Relaxed point defects in CaAgAsO4 (Cmcm)

Each is one defect in a periodic cell, named by the atoms that it adds and removes. Nearby atoms may have rearranged, and its site needn't be the most stable one. Unless it was free, the lattice is the bulk crystal's, which may come from another functional.

Ag in place of one Ca atom (Ag25As24Ca23O96, charge -1), relaxed in r2SCAN:
168
Lattice="11.6688 0 7.0672 11.6688 0 -7.0672 -2.9172 14.1196 0" pbc="T T T"
O 8.748 11.694 -6.651
Ag 8.836 6.434 -5.367
Ag 11.666 1.83 -5.294
As 8.714 3.263 -5.255
As 11.669 8.015 -5.309
O 7.207 9.018 -5.31
O 10.301 9.059 -5.289
Ag 11.667 11.189 -5.306
As 8.749 12.692 -5.288
O 7.38 13.72 -5.285
O 10.12 13.719 -5.287
O 10.047 4.313 -5.188
O 13.294 4.312 -5.181
O 14.655 2.249 -3.895
O 8.686 2.251 -3.898
O 5.85 6.986 -3.946
O 11.673 7.025 -3.939
O 8.747 11.692 -3.926
Ca 11.669 4.733 -3.586
Ca 5.832 4.706 -3.533
Ca 8.753 9.408 -3.541
Ca 14.586 9.403 -3.542
Ca 5.827 14.115 -3.526
Ca 11.673 14.115 -3.528
O 8.754 7.128 -3.16
O 14.585 7.127 -3.155
O 5.817 2.426 -3.122
O 11.669 2.436 -3.12
O 17.521 2.426 -3.121
O 5.833 11.84 -3.133
O 11.671 11.844 -3.126
O 4.461 0.394 -1.759
O 7.19 0.39 -1.759
O 10.302 0.397 -1.762
O 13.033 0.396 -1.762
O 16.145 0.39 -1.758
O 18.873 0.393 -1.755
As 5.826 1.431 -1.76
As 11.668 1.436 -1.762
As 17.509 1.432 -1.759
O 4.335 5.131 -1.771
O 7.394 5.104 -1.775
O 10.124 5.11 -1.771
O 13.21 5.11 -1.767
O 15.94 5.104 -1.771
O 19.001 5.139 -1.77
As 8.758 6.143 -1.79
As 14.576 6.143 -1.785
As 2.954 6.151 -1.81
Ag 5.845 7.656 -1.776
Ag 11.668 7.654 -1.773
Ag 17.492 7.658 -1.776
O 1.371 9.813 -1.784
O 4.469 9.814 -1.767
O 7.203 9.816 -1.769
O 10.301 9.815 -1.765
O 13.038 9.816 -1.765
O 16.133 9.816 -1.77
As 5.834 10.848 -1.767
As 11.669 10.848 -1.765
As 17.501 10.852 -1.769
Ag 2.909 12.362 -1.765
Ag 8.751 12.366 -1.765
Ag 14.588 12.362 -1.766
Ag 2.822 2.979 -1.701
Ag 8.755 2.951 -1.742
Ag 14.579 2.951 -1.741
O 20.404 7.16 -0.453
O 5.842 2.425 -0.397
O 11.667 2.424 -0.393
O 17.493 2.426 -0.395
O 8.756 7.147 -0.43
O 14.581 7.146 -0.424
O 2.939 7.152 -0.448
O 0.002 11.838 -0.418
O 5.838 11.847 -0.407
O 11.668 11.844 -0.402
O 17.495 11.846 -0.405
Ca 2.904 0 0.002
Ca 8.747 0.003 0.002
Ca 14.587 0.002 0.001
Ca 20.432 0.007 0.007
Ag 0.002 4.705 0.001
Ca 5.846 4.705 0
Ca 11.666 4.707 -0.001
Ca 17.491 4.707 0
Ca 2.904 9.406 -0.007
Ca 8.75 9.412 -0.001
Ca 14.59 9.412 -0.001
Ca 20.434 9.414 -0.003
O 8.755 2.269 0.428
O 14.579 2.267 0.428
O 5.844 6.986 0.394
O 11.668 6.989 0.394
O 17.496 6.987 0.396
O 0 7.05 0.384
O 2.923 11.686 0.404
O 8.75 11.689 0.402
O 14.58 11.687 0.406
O 2.934 2.254 0.453
O 20.397 2.261 0.451
Ag 2.836 6.43 1.706
Ag 8.757 6.465 1.741
Ag 14.58 6.462 1.745
Ag 5.845 1.754 1.775
Ag 11.666 1.759 1.773
Ag 17.489 1.757 1.776
As 2.956 3.258 1.813
As 8.759 3.274 1.789
As 14.574 3.272 1.789
O 4.339 4.275 1.769
O 7.395 4.312 1.774
O 10.126 4.306 1.77
O 13.208 4.305 1.769
O 15.939 4.309 1.775
O 19.001 4.282 1.772
As 5.829 7.979 1.757
As 11.671 7.976 1.764
As 17.511 7.98 1.759
O 4.465 9.018 1.754
O 7.193 9.022 1.758
O 10.306 9.016 1.762
O 13.036 9.016 1.762
O 16.147 9.022 1.759
O 1.368 9.06 1.775
Ag 5.831 11.17 1.765
Ag 11.669 11.167 1.764
Ag 17.511 11.17 1.764
As 2.918 12.679 1.768
As 8.748 12.685 1.765
As 14.585 12.684 1.767
O 1.552 13.713 1.768
O 4.285 13.715 1.77
O 7.38 13.717 1.765
O 10.117 13.717 1.764
O 13.216 13.717 1.77
O 15.95 13.718 1.768
O 5.817 6.986 3.12
O 11.67 6.977 3.122
O 2.921 11.686 3.133
O 8.747 11.689 3.126
O 14.586 11.691 3.132
O 8.753 2.288 3.158
O 14.579 2.286 3.159
Ca 8.75 0.01 3.542
Ca 14.582 0.006 3.539
Ca 5.834 4.707 3.535
Ca 8.746 9.418 3.527
Ca 14.594 9.417 3.526
Ca 11.667 4.681 3.586
O 11.665 2.388 3.938
O 8.685 7.165 3.894
O 14.651 7.163 3.899
O 5.829 11.846 3.933
O 11.671 11.842 3.925
O 10.046 5.102 5.182
O 13.289 5.101 5.188
O 10.299 0.351 5.291
O 13.035 0.353 5.289
As 11.666 1.397 5.308
As 8.716 6.156 5.254
Ag 11.669 7.583 5.294
O 7.198 9.819 5.299
O 10.3 9.814 5.285
As 11.67 10.841 5.286
Ag 8.753 12.343 5.306
Ag 8.833 2.983 5.365
O 11.666 2.361 6.683
